Relaxed structures: amorphous SiO2/HfO2 with an oxide layer of 75% Nd and 25% W

Each slab has the added oxide between SiO2 below and HfO2 above. Learned potentials melted, quenched and relaxed it. DFT then relaxed only its middle, for up to 12 steps.

A slab (Hf24Nd6O111Si24W2), relaxed in r2SCAN:
167
Lattice="10.5 0 0 0 10.5 0 0 0 30" pbc="T T F"
O 4.412 6.795 5.4
O 7.144 5.593 5.501
O 6.762 8.245 5.54
O 9.366 8.758 5.548
O 7.743 0.365 5.734
O 1.712 7.989 5.73
O 1.966 5.513 5.936
Si 6.051 6.814 5.915
O 9.973 4.476 5.983
Si 2.872 6.86 6.121
Si 7.913 9.271 6.129
O 7.751 3.126 6.279
Si 8.308 4.665 6.305
O 5.55 1.588 6.41
Si 0.274 8.526 6.368
Si 7.18 1.645 6.609
Si 0.908 4.649 6.842
O 0.64 10.018 6.859
O 3.124 0.401 6.961
O 1.903 3.441 7.365
Si 4.538 0.977 7.528
O 5.881 6.712 7.527
O 10.245 7.582 7.568
O 8.402 5.485 7.702
O 3.268 7.054 7.699
Si 1.796 0.036 7.831
O 7.734 9.245 7.777
O 4.245 4.676 7.903
O 7.498 1.3 8.187
O 0.429 5.288 8.274
Si 4.544 6.226 8.285
Si 3.195 3.532 8.377
Si 9.655 6.299 8.353
O 5.365 10.351 8.378
O 4.045 2.17 8.486
O 1.057 1.199 8.725
Si 6.973 10.341 8.736
O 2.264 9.379 8.876
O 4.402 6.176 9.875
O 9.327 6.765 9.882
O 2.963 3.852 9.954
O 9.594 0.325 10.087
Si 0.501 1.099 10.266
O 7.146 10.259 10.337
Si 2.518 9.469 10.473
Si 3.815 4.919 10.794
O 4.071 9.807 10.858
O 1.563 0.147 11.053
Si 8.332 0.62 11.058
O 8.059 2.231 11.148
O 0.164 2.438 11.148
O 7.128 6.409 11.236
O 2.29 8.048 11.202
O 9.153 4.633 11.252
Si 8.743 6.192 11.302
O 5.201 4.591 11.632
Si 9.297 3.126 11.806
O 2.726 5.548 11.8
Si 5.907 6.013 12.22
Si 3.111 7.064 12.184
O 4.74 7.158 12.203
O 5.511 1.38 12.289
O 8.758 0.153 12.514
W 4.68 10.349 12.551
O 9.234 6.856 12.714
O 9.021 3.144 13.396
O 3.266 0.106 13.526
O 5.691 9.275 13.505
O 3.915 3.057 13.568
Nd 6.289 3.144 13.65
O 6.403 5.644 13.693
O 2.697 7.328 13.693
Si 8.406 0.043 14.102
O 8.257 8.889 14.139
Si 9.268 7.612 14.184
O 0.338 8.088 14.324
O 7.134 1 14.421
O 1.501 2.374 14.671
Si 1.502 6.993 14.695
O 0.915 5.506 14.905
O 9.652 0.478 15.041
W 3.197 2.644 15.129
Nd 6.375 7.592 15.434
O 8.744 6.878 15.539
Nd 9.925 2.779 15.568
O 5.235 3.058 15.768
O 3.454 1.071 15.994
Nd 1.549 9.951 15.998
O 2.111 7.372 16.14
O 4.667 8.925 16.239
Nd 5.795 0.637 16.332
O 2.927 3.998 16.366
O 4.799 6.148 16.417
O 7.461 9.656 16.676
O 8.156 2.018 16.86
Hf 1.374 5.363 16.922
O 10.184 9.057 16.954
O 0.521 1.121 17.184
Hf 4.829 4.447 17.445
Hf 9.12 0.204 17.478
Hf 3.863 7.689 17.534
O 0.278 3.923 17.703
Hf 8.954 7.701 17.748
O 6.845 4.455 17.796
O 6.961 7.274 17.917
O 0.09 6.473 17.987
O 2.329 9.033 18.047
O 2.761 5.854 18.225
O 5.885 1.877 18.271
Hf 7.708 2.716 18.753
O 8.507 9.32 18.955
O 9.182 1.444 19.145
O 4.973 5.846 19.112
O 4.659 8.774 19.068
O 3.789 3.569 19.179
Nd 1.029 1.971 19.303
Hf 7.016 5.66 19.509
O 3.394 0.774 19.591
O 8.814 6.73 19.641
Hf 6.611 9.026 19.602
O 8.748 4.207 19.666
Hf 10.265 5.361 19.68
Hf 2.725 9.35 19.944
Hf 4.85 1.984 19.966
Hf 3.264 5.458 20.168
O 6.367 3.652 20.335
O 1.406 4.2 20.332
O 1.172 0.001 20.404
O 6.266 0.357 20.383
O 2.221 7.237 20.397
O 6.467 7.332 20.527
O 5.022 2.057 22.037
O 10.276 2.055 22.013
O 5.021 5.556 22.036
O 10.275 5.554 22.013
O 5.021 9.055 22.037
O 10.274 9.054 22.013
O 2.304 2.048 22.222
O 7.549 2.058 22.221
O 2.303 5.55 22.22
O 7.548 5.555 22.221
O 2.304 9.051 22.223
O 7.546 9.056 22.223
Hf 1.189 0.3 22.501
Hf 6.434 0.306 22.518
Hf 1.189 3.8 22.498
Hf 6.434 3.805 22.519
Hf 1.189 7.301 22.498
Hf 6.434 7.304 22.518
Hf 3.769 2.049 23.62
Hf 9.026 2.055 23.601
Hf 3.768 5.55 23.618
Hf 9.026 5.554 23.601
Hf 3.769 9.049 23.62
Hf 9.025 9.054 23.601
O 2.621 0.299 24.041
O 5.064 0.303 23.993
O 7.878 0.307 24.036
O 10.317 0.304 23.969
O 2.621 3.8 24.036
O 5.065 3.803 23.994
O 7.88 3.807 24.037
O 10.32 3.801 23.969
O 2.621 7.299 24.036
O 5.065 7.301 23.993
O 7.879 7.304 24.035
O 10.318 7.305 23.968

A slab (Hf24Nd6O111Si24W2), relaxed in r2SCAN:
167
Lattice="10.5 0 0 0 10.5 0 0 0 30" pbc="T T F"
O 4.008 6.889 5.341
O 0.987 2.714 5.479
O 1.86 5.415 5.467
O 1.375 8.033 5.525
O 0.278 0.039 5.671
O 5.607 4.732 5.711
O 6.736 7.254 5.726
Si 2.464 6.873 5.937
O 9.162 8.438 5.879
Si 5.41 6.345 6.035
O 5.872 1.86 6.062
Si 0.933 4.253 6.1
O 9.908 4.815 6.206
Si 0.179 8.973 6.178
Si 1.073 1.298 6.33
O 6.916 9.828 6.324
Si 6.163 3.413 6.528
O 7.766 3.491 6.547
Si 7.649 8.38 6.516
O 2.594 0.757 6.551
Si 6.219 0.589 7.059
Si 8.824 4.387 7.346
O 1.383 4.031 7.63
O 5.21 6.527 7.633
O 2.664 7.051 7.557
O 4.829 0.07 7.755
O 0.377 8.959 7.776
O 0.527 1.597 7.86
Si 3.307 0.58 8.007
O 5.564 3.476 8.029
O 8.032 5.595 8.026
O 7.77 8.082 8.127
O 7.292 1.156 8.171
Si 3.836 6.4 8.484
O 3.392 2.081 8.629
Si 0.557 3.048 8.609
O 9.531 3.603 8.587
O 3.46 4.846 8.607
Si 4.21 3.451 8.893
O 2.446 10.055 8.969
Si 8.092 6.817 9.067
Si 1.102 9.229 9.145
O 9.573 6.681 9.707
Si 7.382 1.598 9.8
O 3.932 7.099 9.91
O 0.8 2.514 10.133
O 1.297 7.899 10.053
O 8.913 1.252 10.184
O 7.017 6.89 10.243
O 0.346 10.207 10.188
O 6.284 0.713 10.533
O 7.277 3.135 10.486
O 4.415 3.36 10.487
Si 10.409 1.229 10.679
Si 0.203 6.873 10.831
O 0.985 5.494 11.254
Si 4 7.521 11.476
O 3.919 9.111 11.672
Si 6.839 6.752 11.857
Si 4.227 3.278 12.077
Si 7.268 3.657 12.062
O 5.238 6.719 12.121
O 10.282 7.69 12.131
O 0.221 1 12.232
O 7.447 5.288 12.197
Nd 1.362 9.321 12.268
O 2.695 7.024 12.35
Nd 5.626 0.013 12.476
O 3.176 4.421 12.506
Si 1.994 5.536 12.577
O 7.315 8.142 12.57
O 3.633 1.829 12.668
O 5.745 3.3 12.659
O 8.368 2.983 13.018
O 7.855 -0.001 13.351
O 1.281 5.538 13.993
O 2.296 10.414 13.983
Si 2.726 1.482 14.078
Nd 9.674 1.554 14.151
W 8.357 8.847 14.17
O 1.412 2.418 14.323
O 10.124 9.436 14.298
O 8.477 7.067 14.535
O 5.425 9.29 14.476
O 3.637 1.636 15.385
Nd 10.188 5.945 15.476
O 7.664 9.31 15.726
Nd 1.399 9.547 16.064
W 5.379 9.334 16.24
O 3.642 9.138 16.42
Nd 2.316 3.126 16.532
O 0.286 0.894 16.696
O 0.054 4.198 16.836
O 0.312 7.678 16.763
O 4.188 4.308 16.909
O 5.764 0.384 17.129
O 5.876 7.876 17.205
O 1.413 9.527 18.47
O 3.705 2.384 18.646
O 1.189 2.624 18.628
O 9.114 6.128 18.619
Hf 0.063 0.8 18.68
O 9.147 2.402 18.703
Hf 4.826 4.285 18.687
O 1.108 5.932 18.737
O 9.319 9.535 18.697
Hf 10.367 4.271 18.831
O 3.747 6.124 18.795
Hf 0.1 7.755 18.77
Hf 5.122 0.952 19.004
O 4.298 9.504 18.992
Hf 5.121 7.55 19.098
O 6.232 2.812 19.196
O 6.255 5.684 19.239
O 6.792 0.506 20.027
O 6.797 7.999 20.121
Hf 7.907 2.352 20.21
Hf 7.934 6.173 20.191
Hf 2.627 9.53 20.21
O 1.421 0.733 20.322
Hf 2.436 2.531 20.293
Hf 2.412 5.981 20.298
Hf 8.13 9.52 20.286
O 1.445 7.835 20.364
O 1.229 4.226 20.541
O 3.843 4.228 20.63
O 8.821 4.27 20.565
O 3.95 0.848 20.744
O 9.229 0.777 20.739
O 9.272 7.752 20.703
O 3.933 7.727 20.791
O 2.755 2.513 22.387
O 8.006 2.516 22.376
O 2.755 6.012 22.387
O 8.009 6.018 22.373
O 2.752 9.52 22.388
O 8.005 9.527 22.373
O 0.037 2.517 22.579
O 5.284 2.514 22.581
O 0.038 6.014 22.575
O 5.284 6.017 22.574
O 0.035 9.518 22.58
O 5.281 9.517 22.575
Hf 4.167 0.766 22.871
Hf 9.421 0.769 22.861
Hf 4.17 4.265 22.868
Hf 9.423 4.265 22.858
Hf 4.169 7.766 22.868
Hf 9.425 7.766 22.857
Hf 1.507 2.514 23.973
Hf 6.761 2.515 23.964
Hf 1.506 6.012 23.971
Hf 6.76 6.017 23.958
Hf 1.505 9.515 23.974
Hf 6.758 9.517 23.96
O 2.803 0.765 24.349
O 8.055 0.769 24.336
O 2.804 4.261 24.344
O 8.054 4.268 24.329
O 2.804 7.764 24.344
O 8.056 7.769 24.326
O 0.359 0.767 24.395
O 5.613 0.764 24.393
O 0.359 4.266 24.395
O 5.614 4.269 24.389
O 0.362 7.763 24.389
O 5.615 7.768 24.387

A slab (Hf24Nd6O111Si24W2), relaxed in r2SCAN:
167
Lattice="10.5 0 0 0 10.5 0 0 0 30" pbc="T T F"
O 7.545 0.778 5.441
O 10.329 0.141 5.557
O 1.851 8.677 5.669
O 4.796 1.503 5.785
O 2.276 0.732 5.935
O 2.401 5.958 5.887
O 6.737 3.185 5.953
Si 8.825 0.057 6.17
Si 6.364 1.635 6.198
O 4.416 7.71 6.17
O 8.548 8.969 6.165
Si 2.773 7.508 6.323
Si 1.202 10.078 6.263
O 2.776 3.269 6.445
O 6.147 5.694 6.365
Si 3.366 1.736 6.552
O 0.393 4.509 6.901
Si 2.027 4.667 6.855
Si 6.69 4.343 7.066
O 9.346 6.672 7.106
Si 5.548 6.995 7.127
Si 8.456 7.984 7.431
O 8.212 4.478 7.608
O 6.854 7.806 7.639
O 8.913 0.657 7.702
Si 9.656 5.201 7.717
O 6.475 1.238 7.781
O 2.497 7.604 7.922
O 0.888 9.844 7.853
O 3.584 1.217 8.068
O 5.593 3.934 8.208
O 2.55 5.073 8.343
O 4.798 6.534 8.487
O 9.142 8.653 8.735
Si 7.773 1.135 8.764
Si 3.217 6.475 8.833
Si 0.05 9.358 9.155
O 10.115 5.268 9.264
Si 4.089 1.031 9.581
O 8.322 2.401 9.618
Si 5.305 3.815 9.845
O 7.351 0.045 9.923
O 4.796 10.112 9.948
O 10.469 0.188 10.065
O 5.101 2.197 10.091
O 2.602 1.12 10.246
O 0.707 8.334 10.214
O 3.81 4.352 10.294
O 3.039 6.975 10.345
Si 1.094 1.122 10.736
O 0.275 2.515 10.688
O 6.354 4.617 10.736
Si 6.209 9.662 10.702
Si 10.282 5.218 10.841
O 6.584 8.1 10.79
Si 9.146 2.641 11.013
O 1.301 4.913 11.208
O 9.117 4.243 11.424
O 9.774 6.632 11.499
Si 2.819 4.443 11.555
Si 0.193 8.004 11.732
Si 3.006 7.122 11.94
Nd 7.229 6.29 11.989
O 1.369 0.696 12.316
O 8.742 1.764 12.268
O 2.793 3.032 12.288
O 5.929 10.027 12.341
O 3.314 5.645 12.535
O 1.575 7.619 12.498
O 4.084 8.156 12.491
O 9.841 9.027 12.571
Si 2.294 1.809 13.189
Si 5.304 8.844 13.282
Nd 9.787 0.486 13.714
O 6.401 7.758 13.779
O 3.59 1.201 13.89
O 5.292 4.85 14.027
O 1.088 2.246 14.142
O 8.779 6.092 14.057
O 4.644 9.32 14.746
O 0.739 7.323 15.321
W 9.535 6.74 15.491
O 8.839 8.482 15.501
Hf 4.555 0.799 15.597
W 4.856 4.389 15.622
O 5.431 2.692 15.762
O 3.079 4.271 15.819
O 9.866 1.146 15.944
Nd 6.656 8.187 16.139
Nd 2.556 8.414 16.104
Nd 0.793 2.949 16.203
O 10.145 5.042 16.324
O 2.868 0.265 16.438
O 6.156 10.478 16.486
O 5.867 5.638 16.589
O 8.404 6.57 17.058
O 3.308 6.817 17.358
Nd 9.668 0.118 17.895
O 1.141 1.547 18.144
O 1.339 9.259 18.111
O 4.482 1.529 18.179
O 7.653 9.187 18.196
O 7.815 1.37 18.3
O 7.982 3.989 18.262
O 1.048 4.129 18.315
O 4.382 9.414 18.301
O 4.472 4.419 18.448
Hf 9.64 5.281 18.37
Hf 6.182 0.286 18.546
Hf 2.765 0.358 18.546
Hf 6.451 5.299 18.585
Hf 2.606 5.489 18.643
O 0.63 6.606 18.786
O 5.914 7.121 19.221
O 8.252 6.286 19.522
Hf 1.089 8.213 19.834
Hf 8.033 2.666 19.854
Hf 0.947 2.763 19.878
Hf 4.47 2.881 19.854
Hf 4.397 8.227 19.879
Hf 7.82 8.15 19.868
O 9.77 1.597 19.967
O 2.836 6.958 20.037
O 2.764 1.712 20.102
O 6.153 1.709 20.124
O 9.708 9.018 20.143
O 9.765 4.163 20.253
O 6.231 4.252 20.32
O 2.691 9.54 20.317
O 6.167 9.453 20.343
O 2.701 4.231 20.354
O 0.96 3.044 21.993
O 4.461 3.044 21.991
O 7.964 3.046 21.989
O 0.953 8.295 21.986
O 4.462 8.294 21.986
O 7.972 8.296 21.986
O 0.96 0.323 22.18
O 4.462 0.319 22.182
O 7.963 0.322 22.177
O 0.959 5.57 22.182
O 4.46 5.569 22.183
O 7.961 5.572 22.178
Hf 2.708 4.455 22.476
Hf 6.211 4.455 22.473
Hf 9.709 4.453 22.474
Hf 2.709 9.708 22.469
Hf 6.214 9.707 22.468
Hf 9.711 9.703 22.471
Hf 0.96 1.788 23.575
Hf 4.462 1.791 23.573
Hf 7.963 1.789 23.571
Hf 0.958 7.042 23.57
Hf 4.461 7.041 23.569
Hf 7.963 7.041 23.569
O 2.711 3.084 23.948
O 6.213 3.083 23.944
O 9.707 3.081 23.947
O 2.707 8.335 23.937
O 6.214 8.334 23.938
O 9.712 8.333 23.949
O 2.711 0.642 23.997
O 6.212 0.642 23.996
O 9.711 0.638 23.998
O 2.709 5.895 23.998
O 6.211 5.894 23.996
O 9.708 5.89 23.998

A slab (Hf24Nd6O111Si24W2), relaxed in r2SCAN:
167
Lattice="10.5 0 0 0 10.5 0 0 0 30" pbc="T T F"
O 3.939 5.173 5.389
O 6.318 6.711 5.366
O 8.316 8.392 5.545
O 1.421 1.264 5.62
O 9.181 1.003 5.686
O 1.202 4.577 5.684
O 3.978 0.631 5.821
O 0.269 9.429 5.821
O 8.992 4.563 5.883
O 10.44 6.802 5.892
O 5.67 9.144 5.853
O 6.534 1.057 6.045
Si 5.37 5.598 6.058
Si 6.825 8.054 6.127
Si 0.126 0.5 6.204
O 6.305 4.277 6.214
Si 2.709 4.539 6.277
Si 9.786 8.22 6.251
Si 10.389 5.257 6.365
Si 5.329 0.082 6.495
Si 2.78 1.459 6.489
O 3.137 3.019 6.574
Si 7.97 1.132 6.768
Si 7.769 4.099 6.873
O 8.038 2.604 7.403
O 4.993 6.322 7.458
O 2.613 5.385 7.661
O 0.086 0.824 7.816
O 7.034 8.044 7.756
O 9.595 8.329 7.866
O 8.042 10.459 7.88
O 2.591 0.856 7.99
O 10.423 5.112 8
O 5.168 0.045 8.118
O 7.86 4.992 8.222
Si 8.206 8.943 8.445
Si 3.793 6.082 8.502
Si 1.27 0.757 8.917
Si 9.235 4.966 9.092
O 4.378 4.838 9.44
O 3.172 7.137 9.523
Si 4.997 0.634 9.635
O 1.226 2.155 9.716
O 9.336 3.453 9.7
O 4.53 2.199 9.792
O 8.292 8.848 10.026
O 1.37 10.075 9.987
O 6.433 0.469 10.368
O 9.475 5.948 10.36
Si 4.308 3.655 10.503
O 3.948 10.234 10.505
O 2.714 3.762 11.141
Si 1.594 2.556 11.227
Si 2.488 10.274 11.175
Si 9.201 3.052 11.252
O 8.541 1.606 11.464
Nd 2.321 6.436 11.49
Si 8.587 8.541 11.578
Si 7.253 0.674 11.741
O 5.272 3.938 11.742
O 2.251 1.224 11.906
O 0.214 3.039 11.912
O 8.281 4.225 11.89
Si 8.864 5.75 11.927
O 10.183 8.452 11.894
O 7.961 7.11 12.018
O 2.182 9.057 12.187
O 4.273 6.252 12.439
O 7.819 9.762 12.351
O 6.286 1.372 12.834
O 10.03 5.714 13.01
Si 0.804 8.691 13.101
W 5.217 5.011 13.436
O 6.863 5.429 13.627
O 1.417 7.279 13.648
O 4.524 10.198 13.95
O 4.918 3.272 14.133
O 0.207 9.735 14.107
W 5.104 1.37 14.294
O 1.879 4.253 14.311
Hf 0.415 5.761 14.831
O 3.15 1.639 14.925
O 4.646 5.853 14.994
Si 2.452 3.138 15.335
Nd 4.886 8.45 15.443
O 6.19 1.164 15.594
O 9.507 4.578 15.832
O 10.058 7.294 15.829
O 7.093 8.246 15.859
Nd 9.259 9.408 15.857
O 1.232 2.484 16.244
O 3.548 3.674 16.369
O 3.153 7.457 16.593
Hf 2.397 0.646 16.777
O 1.39 5.378 16.83
O 0.951 9.861 16.846
Hf 3.714 5.56 16.901
O 4.24 10.205 16.978
Nd 7.847 6.476 17.078
Hf 0.021 3.922 17.35
O 5.598 5.761 17.658
Nd 1.165 7.753 17.868
O 8.943 8.387 18.012
O 9.927 2.327 18.45
O 2.632 1.513 18.459
O 9.51 5.282 18.565
O 3.398 5.314 18.888
Hf 4.87 10.209 18.976
O 3.112 9.031 19.079
O 5.14 1.68 19.267
O 7.118 6.663 19.536
O 6.821 9.954 19.47
O 0.271 9.22 19.624
Hf 5.41 5.538 19.732
Hf 8.783 8.976 19.875
O 6.895 4.155 20.069
Hf 3.297 2.044 20.239
Hf 0.131 2.004 20.256
O 1.628 3.473 20.252
Hf 8.541 5.405 20.291
O 1.573 7.082 20.26
Nd 7.129 1.873 20.462
Hf 2.462 5.416 20.637
O 1.646 0.728 20.692
Hf 1.973 9.206 20.651
O 9.163 0.461 20.77
O 4.059 0.139 20.884
O 9.355 3.538 20.912
O 4.176 3.847 20.888
O 4.219 6.751 20.878
O 9.234 7.246 20.895
O 0.445 1.945 22.5
O 5.696 1.945 22.502
O 0.446 5.454 22.498
O 5.696 5.45 22.502
O 0.448 8.952 22.499
O 5.697 8.951 22.502
O 3.169 1.955 22.695
O 8.418 1.956 22.695
O 3.169 5.454 22.696
O 8.417 5.455 22.694
O 3.169 8.954 22.695
O 8.42 8.953 22.695
Hf 4.284 0.204 22.985
Hf 9.534 0.204 22.983
Hf 4.283 3.705 22.988
Hf 9.532 3.706 22.985
Hf 4.284 7.205 22.985
Hf 9.534 7.204 22.983
Hf 1.698 1.951 24.084
Hf 6.949 1.952 24.086
Hf 1.697 5.453 24.084
Hf 6.949 5.453 24.086
Hf 1.698 8.953 24.084
Hf 6.95 8.952 24.085
O 0.405 0.204 24.456
O 2.845 0.203 24.509
O 5.656 0.205 24.458
O 8.097 0.203 24.508
O 0.406 3.705 24.454
O 2.846 3.703 24.512
O 5.655 3.703 24.459
O 8.097 3.705 24.512
O 0.405 7.205 24.456
O 2.846 7.203 24.509
O 5.655 7.207 24.458
O 8.097 7.202 24.51

A slab (Hf24Nd6O111Si24W2), relaxed in r2SCAN:
167
Lattice="10.5 0 0 0 10.5 0 0 0 30" pbc="T T F"
O 1.486 5.811 5.31
O 1.448 0.438 5.603
O 2.027 2.975 5.565
O 0.643 8.482 5.666
O 9.312 0.175 5.984
O 3.98 1.221 5.981
Si 1.259 4.335 6.023
O 6.756 0.891 6.146
O 10.128 4.132 6.062
Si 1.515 7.2 6.219
O 5.111 9.277 6.227
Si 0.287 9.986 6.225
Si 2.407 1.551 6.299
O 3.102 7.544 6.432
Si 5.26 0.381 6.552
Si 8.188 0.898 6.958
Si 4.492 8.036 7.11
O 7.865 5.227 7.239
O 8.543 2.497 7.285
Si 9.067 4.085 7.318
O 5.612 6.841 7.306
O 1.867 4.511 7.526
O 0.76 6.857 7.625
O 0.387 9.993 7.849
O 2.063 1.444 7.929
Si 6.961 6.324 8.105
O 5.217 0.581 8.152
O 8.077 10.421 8.304
Si 0.943 5.465 8.446
O 7.754 7.709 8.537
O 10.018 4.666 8.569
O 4.125 8.691 8.567
Si 0.948 0.635 8.85
Si 7.744 9.167 9.276
Si 4.861 9.972 9.26
O 10.342 1.579 9.527
O 6.461 5.557 9.458
O 1.519 5.963 9.84
O 6.255 9.386 9.856
O 1.599 10.297 10.082
O 1.625 3.274 10.343
O 4.103 6.468 10.378
O 4.184 0.165 10.546
O 8.762 9.188 10.527
Si 0.16 2.708 10.685
Si 5.411 5.545 10.736
O 9.35 3.567 10.931
Si 2.58 6.522 10.885
O 4.893 4.074 11.114
O 2.217 8.026 11.317
Si 1.623 9.522 11.486
Nd 3.113 3.059 11.937
O 6.261 6.178 11.969
Si 9.266 8.703 11.992
O 2.394 5.452 12.134
O 9.317 7.125 12.112
Si 4.25 10.347 12.142
O 0.53 2.036 12.215
Nd 8.423 5.131 12.174
O 0.211 9.427 12.241
O 2.644 10.312 12.514
O 5.033 9.126 12.708
O 4.856 1.254 12.786
O 8.328 9.295 13.21
O 8.743 1.416 13.402
Si 10.08 2.333 13.511
O 9.787 3.923 13.689
Si 2.557 5.637 13.765
Nd 5.914 7.509 13.911
O 3.712 6.731 13.953
Si 8.322 0.074 14.233
Si 5.506 1.244 14.315
O 2.667 4.072 14.264
O 7.191 5.369 14.405
O 6.055 2.809 14.507
O 1.271 6.298 14.5
O 6.732 0.242 14.564
O 0.35 1.994 14.908
O 4.293 0.992 15.304
Nd 2.458 8.094 15.564
O 7.628 8.138 15.641
O 9.232 10.478 15.565
W 6.747 4.13 15.65
Nd 0.378 4.443 15.702
O 4.894 4.884 15.909
O 8.38 3.597 16.097
O 4.715 7.85 16.077
Nd 3.754 2.84 16.396
O 9.656 6.338 16.38
Hf 0.104 0.974 16.674
O 1.424 9.961 16.811
W 8.182 7.105 16.923
O 1.466 2.697 16.974
O 6.841 5.855 17.037
O 2.571 6.262 16.952
O 6.067 3.11 17.209
Hf 4.639 6.35 17.264
O 9.053 1.448 18.2
O 8.663 8.055 18.36
O 3.494 1.462 18.512
O 3.348 4.414 18.579
O 0.708 4.627 18.611
O 0.754 7.938 18.629
O 3.316 8.09 18.579
Hf 7.44 2.706 18.658
O 8.404 4.418 18.673
O 0.917 1.011 18.79
O 6.167 8.557 18.89
Hf 1.799 9.652 18.91
O 6.422 0.782 18.98
Hf 1.838 2.87 19.017
Hf 1.861 6.279 18.951
O 5.26 6.212 19.31
Si 6.748 9.845 19.661
O 5.716 3.019 19.969
Hf 9.819 1.103 20.142
Hf 4.603 1.228 20.132
Hf 9.656 4.632 20.149
Hf 9.709 7.91 20.148
Hf 4.56 8.108 20.136
Hf 4.51 4.581 20.203
O 0.266 9.725 20.335
O 0.366 2.846 20.424
O 0.403 6.295 20.445
O 8.203 9.829 20.432
O 3.121 9.864 20.487
O 8.334 2.638 20.586
O 3.117 6.323 20.623
O 3.177 2.841 20.664
O 8.402 6.354 20.668
O 5.581 9.891 20.818
O 4.239 1.072 22.271
O 9.486 1.081 22.259
O 4.243 4.574 22.269
O 9.488 4.579 22.263
O 4.243 8.066 22.274
O 9.49 8.075 22.264
O 1.712 1.067 22.455
O 6.958 1.082 22.463
O 1.712 4.566 22.457
O 6.961 4.583 22.468
O 1.716 8.065 22.462
O 6.961 8.078 22.466
Hf 2.829 2.818 22.748
Hf 8.074 2.831 22.748
Hf 8.073 9.83 22.746
Hf 2.831 6.315 22.752
Hf 8.076 6.33 22.752
Hf 2.829 9.818 22.753
Hf 0.239 1.069 23.843
Hf 0.24 4.567 23.846
Hf 0.241 8.067 23.847
Hf 5.49 1.077 23.857
Hf 5.49 4.577 23.858
Hf 5.492 8.074 23.861
O 4.196 2.826 24.226
O 9.446 2.826 24.219
O 4.193 6.318 24.234
O 9.444 6.325 24.225
O 4.193 9.824 24.232
O 9.443 9.83 24.217
O 1.388 2.815 24.27
O 6.639 2.828 24.279
O 1.385 6.314 24.271
O 6.638 6.33 24.284
O 1.384 9.817 24.27
O 6.636 9.828 24.276
